Relaxed point defects in Ag2SnTe2S (Cmc21)

Each is one defect in a periodic cell, named by the atoms that it adds and removes. Nearby atoms may have rearranged, and its site needn't be the most stable one. Unless it was free, the lattice is the bulk crystal's, which may come from another functional.

One S vacancy (Ag16S7Sn8Te16, charge -2), relaxed in r2SCAN+rVV10:
47
Lattice="0 -7.5021 7.0838 0 -7.5021 -7.0838 13.3506 0 0" pbc="T T T"
Sn 13.286 -4.68 -3.983
Sn 6.679 -8.656 -3.558
Ag 1.921 -8.611 -3.523
Ag 8.781 -5.15 -3.457
Ag 4.575 -5.119 -3.511
Ag 11.488 -8.606 -3.368
Te 8.957 -9.857 -2.695
Te 4.398 -9.843 -2.688
Te 2.084 -5.996 -2.694
S 0.062 -10.075 -2.626
S 6.661 -6.329 -2.6
Te 11.232 -6.006 -2.564
Ag 11.265 -13.758 -0.16
Ag 1.655 -13.416 -0.132
Sn 0.013 -2.489 -0.057
Sn 6.665 -13.868 -0.008
Sn 0.134 -11.045 -0.015
Ag 1.737 -6.514 -0.025
Sn 6.67 -6.293 -0.026
Ag 8.751 -2.507 0.033
Ag 4.643 -9.896 0.097
Ag 8.768 -9.824 0.082
Ag 11.633 -6.613 0.096
Ag 4.538 -2.437 0.096
Te 4.312 -5.163 0.744
Te 4.372 -12.621 0.797
Te 8.907 -12.538 0.839
Te 11.392 -9.257 0.796
Te 2.074 -9.106 0.789
Te 9.032 -5.202 0.787
Te 2.167 -1.034 0.794
S 0.03 -4.808 0.904
S 6.683 -8.614 0.966
Te 11.139 -1.264 0.952
S 6.68 -1.207 0.951
Sn 0.072 -4.76 3.411
Ag 1.961 -8.816 3.511
Ag 11.436 -8.741 3.498
Sn 6.688 -8.639 3.543
Ag 8.589 -4.959 3.504
Ag 4.725 -4.935 3.467
Te 2.263 -6.157 4.234
Te 11.153 -6.077 4.199
Te 8.958 -9.911 4.343
Te 4.446 -9.925 4.381
S 6.661 -6.313 4.504
S 0.003 -10.027 4.577

One S vacancy (Ag16S7Sn8Te16, charge -1, atomic moments summing to 0.7 μB), loosely relaxed in r2SCAN+rVV10:
47
Lattice="0 -7.5021 7.0838 0 -7.5021 -7.0838 13.3506 0 0" pbc="T T T"
Sn 0.009 -4.789 -3.934
Ag 1.968 -8.622 -3.572
Sn 6.688 -8.666 -3.548
Ag 4.636 -5.089 -3.492
Ag 8.761 -5.138 -3.483
Ag 11.462 -8.665 -3.36
Te 4.406 -9.869 -2.696
Te 8.964 -9.899 -2.716
S 0.096 -10.06 -2.624
S 6.678 -6.347 -2.594
Te 2.165 -6.068 -2.632
Te 11.225 -6.056 -2.595
Ag 10.854 -14.059 -0.276
Ag 1.63 -13.324 -0.096
Sn 0.027 -2.506 -0.057
Sn 6.587 -13.834 0.009
Sn 0.255 -10.844 -0.045
Ag 8.794 -9.845 0.037
Sn 6.669 -6.311 -0.03
Ag 8.652 -2.476 -0.033
Ag 4.736 -9.917 0.058
Ag 11.499 -6.541 0.124
Ag 1.906 -6.283 0.1
Ag 4.569 -2.338 0.075
Te 2.202 -8.946 0.734
Te 4.318 -12.574 0.837
Te 8.833 -12.525 0.838
Te 11.424 -9.219 0.787
Te 8.993 -5.145 0.756
Te 4.392 -5.048 0.8
Te 2.161 -0.99 0.767
S 0.006 -4.815 0.942
S 6.732 -8.616 0.959
Te 11.103 -1.425 0.976
S 6.674 -1.155 0.973
Ag 1.953 -8.834 3.453
Ag 11.475 -8.812 3.521
Sn 6.688 -8.651 3.535
Ag 4.729 -4.988 3.54
Ag 8.557 -4.99 3.476
Sn 0.049 -4.784 3.454
Te 11.113 -6.12 4.147
Te 8.961 -9.924 4.306
Te 2.245 -6.194 4.301
Te 4.435 -9.912 4.387
S 6.665 -6.339 4.529
S 0.046 -10.108 4.568

One Te vacancy (Ag16S8Sn8Te15, charge -2), relaxed in r2SCAN+rVV10:
47
Lattice="0 -7.5021 7.0838 0 -7.5021 -7.0838 13.3506 0 0" pbc="T T T"
Ag 5.328 -4.678 -3.786
Ag 1.915 -9.32 -3.598
Sn 6.727 -8.726 -3.578
Ag 8.387 -4.979 -3.555
Ag 11.341 -8.557 -3.189
Te 11.08 -5.861 -3.167
Sn 0.501 -5.142 -3.051
Te 8.949 -10.037 -2.742
Te 4.445 -9.876 -2.632
S 6.618 -6.436 -2.501
S 13.228 -10.056 -2.42
Ag 11.075 -6.381 -0.462
S 0.104 -5.114 -0.282
Sn 0.038 -2.68 -0.286
Ag 1.506 -13.722 -0.15
Sn 6.59 -13.828 -0.025
Ag 8.724 -10.02 0.038
Sn 6.732 -6.369 0.047
Ag 8.785 -2.393 0.045
Ag 4.646 -2.272 -0.022
Ag 4.789 -10.212 0.118
Sn 13.312 -10.136 0.057
Ag 11.613 -13.876 0.334
Ag 2.193 -6.237 0.353
Te 2.325 -8.902 0.682
Te 8.895 -12.685 0.831
Te 4.528 -4.951 0.803
Te 2.164 -1.298 0.826
Te 4.225 -12.81 0.875
Te 11.095 -8.757 0.895
Te 8.964 -5.082 0.892
S 6.722 -1.153 0.947
S 6.676 -8.696 0.998
Te 11.253 -1.536 1.022
S 0.024 -12.265 1.189
Sn 13.054 -4.638 3.062
Ag 1.849 -8.526 3.375
Sn 6.648 -8.638 3.575
Ag 11.443 -8.608 3.627
Ag 4.483 -5.047 3.595
Ag 8.802 -5.313 3.686
S 0.087 -10.05 4.338
Te 4.32 -9.836 4.319
Te 1.975 -5.962 4.268
Te 8.921 -9.891 4.378
S 6.565 -6.311 4.486
Te 11.219 -6.105 4.681

One Ag vacancy (Ag15S8Sn8Te16, charge -1), relaxed in r2SCAN+rVV10:
47
Lattice="0 -7.5021 7.0838 0 -7.5021 -7.0838 13.3506 0 0" pbc="T T T"
Ag 1.966 -8.794 -3.681
Ag 4.696 -5.03 -3.687
Sn 6.653 -8.68 -3.569
Ag 8.594 -5.049 -3.559
Sn 13.348 -4.858 -3.62
Ag 11.446 -8.758 -3.539
Te 8.939 -9.909 -2.76
Te 2.235 -6.165 -2.771
Te 4.413 -9.938 -2.704
Te 11.101 -6.125 -2.723
S 0.029 -10.101 -2.57
S 6.627 -6.363 -2.6
Sn 6.693 -13.85 -0.011
Ag 11.504 -13.709 0.012
Sn 0.014 -10.104 -0.005
Ag 8.592 -9.961 -0.029
Sn 6.633 -6.356 -0.036
Ag 1.976 -6.207 -0.045
Ag 11.45 -6.206 0.005
Sn 0.101 -2.577 -0.004
Ag 8.661 -2.46 -0.024
Ag 4.683 -10.174 0.063
Ag 4.619 -2.412 0.058
Te 4.304 -12.846 0.702
Te 2.235 -1.064 0.676
Te 8.969 -12.594 0.794
Te 2.272 -8.823 0.821
Te 11.094 -8.833 0.814
Te 8.914 -5.113 0.766
Te 11.147 -1.362 0.805
S 0.106 -12.392 0.95
S 6.613 -8.674 0.949
Te 4.414 -5.067 0.86
S 0.043 -4.889 0.978
S 6.701 -1.165 0.96
Ag 11.458 -8.756 3.548
Sn 6.671 -8.673 3.514
Ag 8.605 -5.04 3.501
Sn 0.063 -4.928 3.547
Ag 2 -8.621 3.558
Ag 4.57 -5.143 3.616
Te 8.953 -9.912 4.321
Te 4.431 -9.947 4.361
Te 11.1 -6.121 4.359
S 0.055 -10.088 4.503
S 6.667 -6.372 4.498
Te 2.183 -6.124 4.713

One Sn vacancy (Ag16S8Sn7Te16, charge -2), loosely relaxed in r2SCAN+rVV10:
47
Lattice="0 -7.5021 7.0838 0 -7.5021 -7.0838 13.3506 0 0" pbc="T T T"
Ag 5.32 -4.819 -3.669
Sn 6.694 -8.724 -3.592
Ag 8.526 -4.844 -3.645
Ag 1.896 -8.611 -3.395
Ag 11.253 -8.692 -3.321
Te 1.192 -6.03 -2.928
Te 11.714 -6.043 -2.814
Te 8.892 -10.044 -2.659
Te 4.368 -9.859 -2.715
S 13.309 -10.134 -2.609
S 6.87 -6.433 -2.565
S 0.004 -2.807 -2.404
Ag 1.77 -6.358 -0.299
Ag 1.796 -13.752 -0.108
Ag 11.43 -6.276 -0.102
Sn 6.65 -13.843 -0.009
Ag 11.669 -13.775 -0.045
Sn 0.008 -10.275 -0.044
Ag 4.67 -9.961 0.041
Sn 6.696 -6.34 -0.001
Sn 0.017 -2.496 -0.047
Ag 4.64 -2.511 0.016
Ag 8.736 -2.393 -0.017
Ag 8.726 -10 0.132
Te 4.305 -5.21 0.642
Te 9.01 -12.708 0.782
Te 2.197 -8.844 0.835
Te 8.974 -5.066 0.754
Te 4.37 -12.63 0.872
Te 11.185 -8.857 0.887
Te 2.277 -1.294 0.914
S 6.662 -1.19 0.922
S 0.057 -12.398 1.008
S 6.692 -8.661 0.982
S 0.008 -4.832 0.978
Te 11.125 -1.307 0.965
Ag 4.64 -4.96 3.395
Ag 1.608 -8.829 3.541
Ag 8.582 -5.142 3.486
Sn 13.327 -4.896 3.477
Ag 11.819 -8.765 3.582
Sn 6.654 -8.707 3.557
Te 4.348 -9.926 4.348
Te 9.031 -9.804 4.328
Te 2.245 -6.208 4.276
Te 11.085 -6.203 4.343
S 6.576 -6.365 4.49

One Sn vacancy (Ag16S8Sn7Te16, charge -1, atomic moments summing to 0.6 μB), relaxed in r2SCAN+rVV10:
47
Lattice="0 -7.5021 7.0838 0 -7.5021 -7.0838 13.3506 0 0" pbc="T T T"
Ag 5.207 -4.805 -3.694
Ag 8.3 -4.78 -3.713
Sn 6.681 -8.727 -3.604
Ag 1.918 -8.769 -3.52
Ag 11.337 -8.822 -3.44
Te 8.912 -9.991 -2.676
Te 4.381 -9.89 -2.71
Te 1.268 -6.228 -2.723
Te 11.876 -6.227 -2.706
S 13.341 -10.204 -2.58
S 6.76 -6.427 -2.579
S 13.336 -2.911 -2.458
Ag 1.719 -13.699 -0.101
Ag 1.904 -6.21 -0.054
Sn 0.005 -2.502 -0.101
Ag 8.712 -2.37 -0.066
Sn 6.667 -13.809 -0.01
Ag 11.706 -13.736 -0.031
Sn 0.004 -10.267 -0.017
Ag 4.673 -9.954 0.046
Sn 6.685 -6.338 -0.015
Ag 11.375 -6.212 -0.004
Ag 4.672 -2.41 -0.044
Ag 8.696 -9.977 0.096
Te 4.378 -5.078 0.718
Te 8.946 -5.027 0.749
Te 9.027 -12.667 0.775
Te 4.351 -12.631 0.817
Te 2.197 -8.82 0.797
Te 11.165 -8.834 0.849
Te 2.256 -1.277 0.832
Te 11.113 -1.296 0.89
S 6.678 -1.145 0.922
S 6.679 -8.644 0.973
S 13.334 -4.806 0.999
S 0.044 -12.361 1.12
Ag 1.553 -8.857 3.505
Ag 11.847 -8.787 3.545
Ag 8.642 -5.11 3.503
Ag 4.656 -5.023 3.485
Sn 13.344 -4.951 3.495
Sn 6.655 -8.689 3.55
Te 4.317 -9.875 4.306
Te 9.028 -9.813 4.288
Te 2.247 -6.265 4.292
Te 11.1 -6.239 4.361
S 6.632 -6.361 4.499

One interstitial S atom (Ag16S9Sn8Te16, charge -2), relaxed in r2SCAN+rVV10:
49
Lattice="0 -7.5021 7.0838 0 -7.5021 -7.0838 13.3506 0 0" pbc="T T T"
S 5.236 -8.868 -4.592
Sn 7.627 -8.142 -4.315
Ag 4.856 -5.1 -3.555
Ag 8.47 -5.196 -3.512
Sn 13.323 -5.003 -3.537
Ag 1.885 -8.97 -3.406
Ag 11.089 -9.041 -3.287
Te 2.27 -6.251 -2.828
Te 11.042 -6.252 -2.755
S 13.218 -10.21 -2.566
Te 4.358 -9.909 -2.569
S 13.33 -2.723 -2.486
Te 8.649 -9.951 -2.428
S 6.607 -6.487 -2.402
Ag 8.928 -2.504 -0.358
S 6.799 -1.078 -0.397
Sn 6.736 -13.66 -0.342
Ag 1.882 -6.215 -0.099
Ag 11.304 -13.702 0.04
Sn 13.338 -10.124 -0.023
Sn 6.664 -6.33 0.043
Ag 11.397 -6.144 -0.023
Ag 2.001 -13.682 0.074
Ag 4.626 -2.537 0.12
Sn 13.233 -2.512 0.073
Ag 4.911 -9.864 0.182
Ag 8.549 -9.764 0.321
Te 2.257 -8.855 0.736
Te 4.499 -12.537 0.773
Te 8.904 -12.46 0.8
Te 11.164 -8.763 0.845
Te 4.331 -5.16 0.839
Te 8.942 -4.997 0.755
Te 2.159 -1.322 0.896
S 13.312 -12.41 0.976
S 13.342 -4.865 0.992
Te 10.97 -1.285 0.998
S 6.645 -8.469 1.282
Ag 1.865 -8.931 3.451
Sn 13.279 -5.006 3.535
Ag 8.712 -4.882 3.453
Ag 11.554 -8.805 3.563
Ag 4.413 -4.96 3.578
Te 8.982 -9.987 3.964
Sn 6.6 -8.588 4.004
S 6.609 -6.088 4.239
Te 4.278 -10.023 4.364
Te 2.128 -6.335 4.397
Te 11.013 -6.242 4.386

One interstitial S atom (Ag16S9Sn8Te16, charge -1, atomic moments summing to 0.7 μB), loosely relaxed in r2SCAN+rVV10:
49
Lattice="0 -7.5021 7.0838 0 -7.5021 -7.0838 13.3506 0 0" pbc="T T T"
S 5.189 -8.752 -4.569
Sn 7.648 -8.141 -4.27
Ag 4.817 -5.134 -3.595
Ag 8.482 -5.214 -3.524
Sn 13.317 -5.02 -3.534
Ag 1.89 -8.995 -3.402
Ag 11.075 -9.077 -3.31
Te 2.268 -6.276 -2.826
Te 11.043 -6.282 -2.755
S 13.216 -10.22 -2.565
Te 4.373 -9.919 -2.598
S 13.348 -2.738 -2.491
Te 8.64 -9.944 -2.371
S 6.6 -6.465 -2.402
Sn 6.698 -13.661 -0.353
S 6.816 -1.098 -0.437
Ag 8.929 -2.52 -0.345
Ag 1.942 -6.162 -0.094
Ag 11.316 -13.694 0.021
Sn 13.347 -10.13 -0.025
Sn 6.664 -6.307 0.045
Ag 11.395 -6.163 -0.026
Ag 1.947 -13.719 0.063
Sn 13.235 -2.544 0.063
Ag 4.721 -2.403 0.142
Ag 4.84 -9.856 0.185
Ag 8.572 -9.788 0.4
Te 4.453 -12.539 0.745
Te 8.885 -12.5 0.796
Te 2.249 -8.813 0.752
Te 4.361 -5.039 0.817
Te 8.956 -5.003 0.771
Te 11.178 -8.772 0.863
Te 2.158 -1.34 0.897
S 13.309 -12.41 0.982
S 13.343 -4.883 0.986
Te 10.984 -1.283 0.983
S 6.613 -8.47 1.259
Ag 1.89 -8.945 3.461
Sn 13.274 -5.014 3.529
Ag 8.703 -4.844 3.47
Ag 11.575 -8.809 3.578
Ag 4.395 -4.984 3.575
Sn 6.614 -8.586 3.942
Te 8.988 -10.001 3.967
S 6.603 -6.093 4.224
Te 4.302 -10.051 4.409
Te 2.126 -6.343 4.394
Te 11.001 -6.244 4.37

One interstitial Te atom (Ag16S8Sn8Te17, charge -2), loosely relaxed in r2SCAN+rVV10:
49
Lattice="0 -7.5021 7.0838 0 -7.5021 -7.0838 13.3506 0 0" pbc="T T T"
Te 5.054 -8.372 -4.562
Sn 7.945 -8.104 -4.355
Ag 4.864 -5.435 -3.747
Ag 8.478 -5.207 -3.567
Sn 13.291 -4.988 -3.511
Ag 1.955 -8.995 -3.299
Ag 11.089 -9.102 -3.248
Te 2.246 -6.222 -2.808
Te 11.038 -6.279 -2.736
S 13.239 -10.223 -2.554
S 13.315 -2.726 -2.496
Te 8.609 -10.012 -2.434
Te 4.435 -9.936 -2.364
S 6.736 -6.47 -2.283
S 6.526 -1.095 -0.491
Sn 6.685 -13.654 -0.444
Ag 4.363 -2.651 -0.375
Ag 8.68 -2.388 -0.183
Ag 1.935 -6.043 -0.087
Sn 13.308 -10.095 -0.006
Ag 11.441 -6.12 -0.016
Ag 1.962 -13.748 0.123
Ag 11.332 -13.66 0.106
Sn 6.782 -6.221 0.116
Sn 13.169 -2.401 0.092
Ag 8.54 -9.761 0.3
Ag 4.726 -9.655 0.41
Te 4.462 -12.431 0.567
Te 8.85 -12.47 0.769
Te 2.113 -8.675 0.836
Te 11.106 -8.746 0.827
Te 9.054 -4.9 0.826
Te 4.412 -5.072 0.866
Te 2.229 -1.368 0.946
S 13.336 -12.377 1.003
S 13.341 -4.796 1.013
Te 10.845 -1.213 1.053
S 6.703 -8.415 1.269
Ag 11.523 -8.856 3.528
Ag 8.883 -4.964 3.526
Sn 13.328 -5.017 3.525
Ag 1.837 -8.867 3.58
Ag 4.487 -4.903 3.589
Sn 6.634 -8.629 3.934
Te 4.342 -10.183 3.954
Te 9.007 -10.038 4.12
S 6.691 -6.122 4.151
Te 2.203 -6.293 4.442
Te 11.119 -6.307 4.448

One interstitial Te atom (Ag16S8Sn8Te17, charge -1, atomic moments summing to 0.7 μB), relaxed in r2SCAN+rVV10:
49
Lattice="0 -7.5021 7.0838 0 -7.5021 -7.0838 13.3506 0 0" pbc="T T T"
Te 5.111 -8.409 -4.612
Sn 8.042 -8.131 -4.377
Ag 4.826 -5.353 -3.66
Ag 8.416 -5.298 -3.574
Sn 13.308 -4.976 -3.539
Ag 1.949 -9.023 -3.378
Ag 11.131 -9.065 -3.244
Te 2.23 -6.269 -2.809
Te 11.042 -6.238 -2.743
S 13.251 -10.233 -2.559
S 0 -2.71 -2.527
Te 8.657 -9.974 -2.386
Te 4.428 -9.93 -2.423
S 6.653 -6.525 -2.302
S 6.785 -1.049 -0.476
Sn 6.675 -13.603 -0.432
Ag 8.861 -2.524 -0.311
Ag 1.951 -6.049 -0.084
Sn 13.321 -10.104 -0.018
Ag 11.422 -6.123 -0.027
Ag 4.638 -2.349 -0.039
Ag 1.914 -13.732 0.07
Ag 11.307 -13.659 0.057
Sn 6.696 -6.212 0.098
Sn 13.131 -2.473 0.052
Ag 4.708 -9.743 0.392
Ag 8.543 -9.737 0.369
Te 4.431 -12.478 0.667
Te 8.847 -12.452 0.78
Te 2.152 -8.694 0.808
Te 11.139 -8.741 0.837
Te 4.374 -4.957 0.823
Te 9.006 -4.978 0.831
Te 2.133 -1.352 0.896
S 13.307 -12.386 0.985
S 13.332 -4.83 1.006
Te 10.861 -1.209 1.052
S 6.624 -8.415 1.263
Ag 1.942 -8.917 3.543
Sn 13.284 -5.028 3.526
Ag 8.786 -4.909 3.532
Ag 11.502 -8.862 3.556
Ag 4.406 -4.928 3.565
Sn 6.634 -8.611 3.913
Te 8.976 -10.088 4.015
Te 4.351 -10.169 4.244
S 6.614 -6.101 4.164
Te 2.161 -6.315 4.411
Te 11.044 -6.295 4.415

One interstitial Ag atom (Ag17S8Sn8Te16, charge +1), loosely relaxed in r2SCAN+rVV10:
49
Lattice="0 -7.5021 7.0838 0 -7.5021 -7.0838 13.3506 0 0" pbc="T T T"
Ag 1.939 -8.772 -3.57
Sn 6.678 -8.682 -3.557
Ag 4.705 -4.977 -3.573
Ag 8.653 -5.026 -3.617
Sn 0.007 -4.884 -3.565
Ag 11.42 -8.755 -3.521
Te 2.263 -6.15 -2.768
Te 4.4 -9.88 -2.703
Te 8.956 -9.91 -2.735
Te 11.097 -6.128 -2.739
S 0.007 -10.099 -2.598
S 6.678 -6.354 -2.618
Sn 6.679 -13.973 -0.096
Ag 11.7 -13.867 -0.08
Ag 1.665 -13.821 -0.13
Sn 0 -10.039 -0.05
Sn 6.677 -6.278 -0.075
Ag 8.641 -2.469 -0.063
Ag 4.75 -10.071 0.031
Ag 8.585 -10.052 -0.005
Ag 1.941 -6.207 -0.05
Ag 11.415 -6.239 -0.02
Sn 13.349 -2.607 -0.033
Ag 4.703 -2.49 -0.004
Te 4.356 -12.758 0.741
Te 9.006 -12.736 0.697
Te 11.064 -8.856 0.79
Te 2.286 -8.828 0.766
Te 4.404 -5.105 0.814
Te 8.955 -5.08 0.772
Te 11.092 -1.376 0.833
Te 2.251 -1.335 0.79
S 0 -4.903 0.941
S 0.003 -12.315 0.983
S 6.672 -8.604 0.957
S 6.68 -1.216 0.963
Ag 6.683 -11.343 1.83
Ag 1.905 -8.773 3.477
Ag 11.447 -8.749 3.5
Sn 6.672 -8.595 3.505
Ag 4.728 -4.982 3.532
Ag 8.644 -5.011 3.487
Sn 0.005 -4.891 3.494
Te 8.944 -9.896 4.294
Te 2.266 -6.16 4.306
Te 4.408 -9.856 4.351
Te 11.102 -6.142 4.352
S 0 -10.096 4.503
S 6.686 -6.305 4.456

One interstitial Sn atom (Ag16S8Sn9Te16, charge +2), loosely relaxed in r2SCAN+rVV10:
49
Lattice="0 -7.5021 7.0838 0 -7.5021 -7.0838 13.3506 0 0" pbc="T T T"
Ag 1.896 -8.804 -3.598
Ag 11.445 -8.788 -3.591
Ag 8.811 -5.086 -3.582
Sn 0.006 -4.876 -3.565
Sn 6.679 -8.683 -3.545
Ag 4.553 -5.044 -3.543
Te 8.971 -9.896 -2.759
Te 4.384 -9.863 -2.726
S 6.68 -6.313 -2.662
Te 2.207 -6.211 -2.707
Te 11.155 -6.198 -2.689
S 13.347 -10.114 -2.591
Ag 1.623 -13.805 -0.154
Sn 6.692 -14.017 -0.107
Ag 11.736 -13.884 -0.087
Ag 8.618 -10.023 -0.05
Sn 6.685 -6.216 -0.115
Ag 8.618 -2.501 -0.09
Ag 4.719 -10.076 -0.017
Sn 13.349 -10.034 -0.048
Ag 1.945 -6.243 0.019
Ag 11.446 -6.234 0.036
Sn 0.01 -2.599 -0.023
Ag 4.7 -2.472 -0.026
Te 4.349 -12.8 0.728
Te 9.026 -12.739 0.68
Te 2.293 -8.857 0.796
Te 11.066 -8.849 0.813
Te 4.399 -5.082 0.792
Te 8.978 -5.082 0.768
Te 11.072 -1.387 0.787
Te 2.264 -1.296 0.778
S 6.663 -8.55 0.896
S 13.344 -12.308 0.989
S 0.021 -4.89 0.953
S 6.69 -1.236 0.963
Sn 6.692 -11.298 2.027
Ag 1.891 -8.763 3.505
Ag 11.468 -8.751 3.521
Sn 6.667 -8.528 3.492
Ag 4.707 -4.964 3.505
Ag 8.648 -5 3.476
Sn 13.338 -4.895 3.497
Te 4.396 -9.858 4.331
Te 8.953 -9.876 4.288
Te 2.263 -6.146 4.301
Te 11.082 -6.152 4.359
S 0.003 -10.1 4.512
S 6.673 -6.257 4.461

One interstitial Sn atom (Ag16S8Sn9Te16, charge +1, atomic moments summing to 0.7 μB), loosely relaxed in r2SCAN+rVV10:
49
Lattice="0 -7.5021 7.0838 0 -7.5021 -7.0838 13.3506 0 0" pbc="T T T"
S 6.683 -8.775 -5.862
Ag 1.906 -8.804 -3.584
Ag 11.435 -8.792 -3.591
Sn 0.001 -4.874 -3.572
Ag 4.559 -4.999 -3.499
Ag 8.795 -5.042 -3.513
Sn 6.682 -8.76 -3.4
Te 4.35 -9.899 -2.659
Te 9.009 -9.942 -2.692
Te 2.207 -6.204 -2.713
Te 11.156 -6.2 -2.693
S 13.346 -10.11 -2.575
S 6.677 -6.352 -2.616
Sn 6.715 -14.227 -0.328
Ag 1.714 -13.761 -0.124
Ag 11.667 -13.84 -0.061
Sn 6.689 -6.194 -0.098
Ag 4.734 -10.151 0.029
Ag 8.59 -10.09 -0.006
Sn -0.001 -10.03 -0.027
Ag 1.894 -6.272 0.009
Ag 11.502 -6.266 0.029
Sn 0.013 -2.575 -0.006
Ag 4.779 -2.382 0.022
Ag 8.525 -2.4 -0.046
Te 9.022 -5.031 0.637
Te 8.987 -12.777 0.736
Te 4.36 -5.039 0.654
Te 4.421 -12.851 0.761
Te 2.295 -8.857 0.829
Te 11.061 -8.854 0.833
S 6.66 -8.549 0.825
Te 11.064 -1.377 0.786
Te 2.269 -1.287 0.791
S 0.005 -12.316 0.978
S 0.025 -4.867 0.977
Sn 6.694 -11.381 1.989
Ag 8.721 -4.966 3.344
Sn 6.662 -8.489 3.387
Ag 4.615 -4.913 3.364
Ag 1.909 -8.781 3.538
Ag 11.448 -8.767 3.538
Sn 13.335 -4.901 3.526
S 6.658 -6.154 4.078
Te 8.915 -9.821 4.337
Te 2.262 -6.15 4.307
Te 4.428 -9.811 4.382
Te 11.078 -6.158 4.363
S -0.001 -10.102 4.526

S in place of one Ag atom (Ag15S9Sn8Te16, charge +1), loosely relaxed in r2SCAN+rVV10:
48
Lattice="0 -7.5021 7.0838 0 -7.5021 -7.0838 13.3506 0 0" pbc="T T T"
S 6.588 -8.518 -6.079
Ag 1.889 -8.727 -3.844
Ag 4.646 -5.036 -3.665
Sn 13.265 -4.897 -3.672
Ag 11.463 -8.831 -3.465
Sn 6.646 -8.635 -3.528
Ag 8.604 -5.094 -3.468
Te 2.189 -6.179 -2.855
Te 4.317 -9.854 -2.811
Te 8.901 -9.92 -2.724
Te 11.087 -6.197 -2.659
S 6.588 -6.338 -2.552
S 0.085 -10.132 -2.522
S 2.663 -14.342 -0.246
Ag 4.654 -9.65 -0.096
Ag 1.939 -6.232 -0.141
Sn 13.03 -2.746 -0.064
Sn 6.725 -13.744 -0.019
Ag 11.442 -13.673 0.031
Ag 8.653 -9.958 0.013
Sn 13.265 -10.023 0.029
Sn 6.714 -6.309 0.003
Ag 11.582 -5.997 0.034
Ag 4.988 -2.654 -0.005
Ag 8.5 -2.333 -0.023
Te 2.182 -1.736 0.555
Te 4.494 -12.322 0.704
Te 11.036 -8.652 0.763
Te 8.958 -4.978 0.756
Te 8.99 -12.557 0.891
S 0.001 -12.328 0.919
Te 2.193 -8.781 0.873
Te 4.396 -5.172 0.893
Te 10.982 -1.26 0.909
S 6.693 -8.62 0.955
S 0.184 -4.893 1.173
Sn 6.68 -8.683 3.51
Ag 11.343 -8.719 3.476
Ag 8.53 -5.001 3.453
Ag 1.913 -9.038 3.577
Ag 4.778 -4.991 3.619
Sn 13.32 -4.979 3.725
Te 8.928 -9.94 4.35
Te 4.447 -9.958 4.404
Te 2.367 -6.402 4.449
Te 10.991 -6.142 4.417
S 13.204 -10.132 4.457
S 6.689 -6.384 4.526

Te in place of one Ag atom (Ag15S8Sn8Te17, charge +3), relaxed in r2SCAN+rVV10:
48
Lattice="0 -7.5021 7.0838 0 -7.5021 -7.0838 13.3506 0 0" pbc="T T T"
Ag 2.044 -8.679 -3.778
Ag 4.587 -5.112 -3.605
Sn 13.224 -4.866 -3.552
Sn 6.698 -8.666 -3.535
Ag 8.616 -5.149 -3.517
Ag 11.543 -8.848 -3.422
Te 4.389 -9.923 -2.806
Te 8.975 -9.925 -2.766
Te 2.15 -6.153 -2.747
Te 11.048 -6.238 -2.673
S 6.59 -6.359 -2.594
S 0.184 -10.095 -2.526
Ag 5.208 -2.711 -0.179
Te 1.846 -14.055 -0.055
Sn 6.759 -13.882 -0.081
Ag 4.658 -9.85 -0.084
Ag 8.618 -2.407 -0.072
Ag 8.718 -9.854 -0.049
Sn 13.248 -9.896 0.034
Sn 6.664 -6.364 -0.041
Ag 1.925 -6.276 -0.006
Ag 11.449 -5.939 0.011
Sn 13.227 -2.627 -0.014
Ag 11.288 -13.745 0.073
Te 2.479 -1.688 0.607
Te 4.466 -12.552 0.751
Te 8.884 -12.478 0.834
Te 11.041 -8.551 0.828
Te 4.382 -5.13 0.834
Te 8.873 -5.021 0.793
Te 2.249 -8.847 0.883
S 6.66 -8.686 0.902
Te 11.069 -1.329 0.956
S 6.722 -1.103 0.986
S 12.982 -12.138 1.058
S 0.096 -4.856 1.093
Sn 6.73 -8.754 3.447
Ag 4.972 -4.992 3.496
Ag 8.54 -5.022 3.494
Ag 1.893 -8.927 3.586
Ag 11.343 -8.712 3.55
Sn 13.266 -4.874 3.639
Te 4.447 -9.98 4.294
Te 8.976 -10.014 4.303
Te 2.377 -6.252 4.273
Te 11.008 -6.115 4.439
S 6.72 -6.464 4.492
S 13.243 -10.079 4.551

Te in place of one Ag atom (Ag15S8Sn8Te17, charge +1), loosely relaxed in r2SCAN+rVV10:
48
Lattice="0 -7.5021 7.0838 0 -7.5021 -7.0838 13.3506 0 0" pbc="T T T"
S 6.736 -8.549 -6.087
Ag 4.795 -5.002 -3.759
Ag 1.967 -8.692 -3.683
Sn 6.693 -8.631 -3.56
Ag 8.625 -5.099 -3.639
Sn 13.266 -4.817 -3.554
Ag 11.468 -8.763 -3.358
Te 2.254 -6.071 -2.896
Te 8.922 -9.893 -2.665
Te 4.391 -9.835 -2.721
S 6.652 -6.324 -2.602
Te 11.078 -6.132 -2.635
S 0.106 -10.112 -2.542
Ag 11.678 -14.171 -0.154
Ag 2.042 -6.343 -0.168
Te 1.208 -14.138 -0.113
Ag 5.094 -2.607 -0.071
Ag 8.529 -2.418 -0.105
Sn 6.843 -13.721 0.031
Ag 4.795 -10.114 0.02
Sn 13.254 -9.895 0.039
Sn 6.66 -6.366 -0.043
Sn 13.229 -2.75 -0.031
Ag 8.694 -10.001 0.098
Ag 11.432 -5.913 0.06
Te 4.442 -12.759 0.641
Te 2.331 -1.561 0.661
Te 9.188 -12.648 0.758
Te 2.307 -8.909 0.817
Te 11.031 -8.547 0.793
Te 8.851 -5.007 0.81
S 6.669 -8.666 0.947
Te 4.387 -5.105 0.869
S 0.2 -4.978 1.041
Te 11.033 -1.554 1.008
S 12.612 -12.019 1.161
Ag 2.001 -8.832 3.537
Sn 6.729 -8.664 3.508
Ag 11.396 -8.71 3.512
Ag 8.462 -4.947 3.513
Ag 4.931 -4.92 3.555
Sn 13.289 -4.904 3.575
Te 8.974 -9.968 4.292
Te 4.478 -9.946 4.349
Te 10.988 -6.084 4.34
Te 2.338 -6.176 4.399
S 13.318 -10.022 4.523
S 6.707 -6.402 4.55
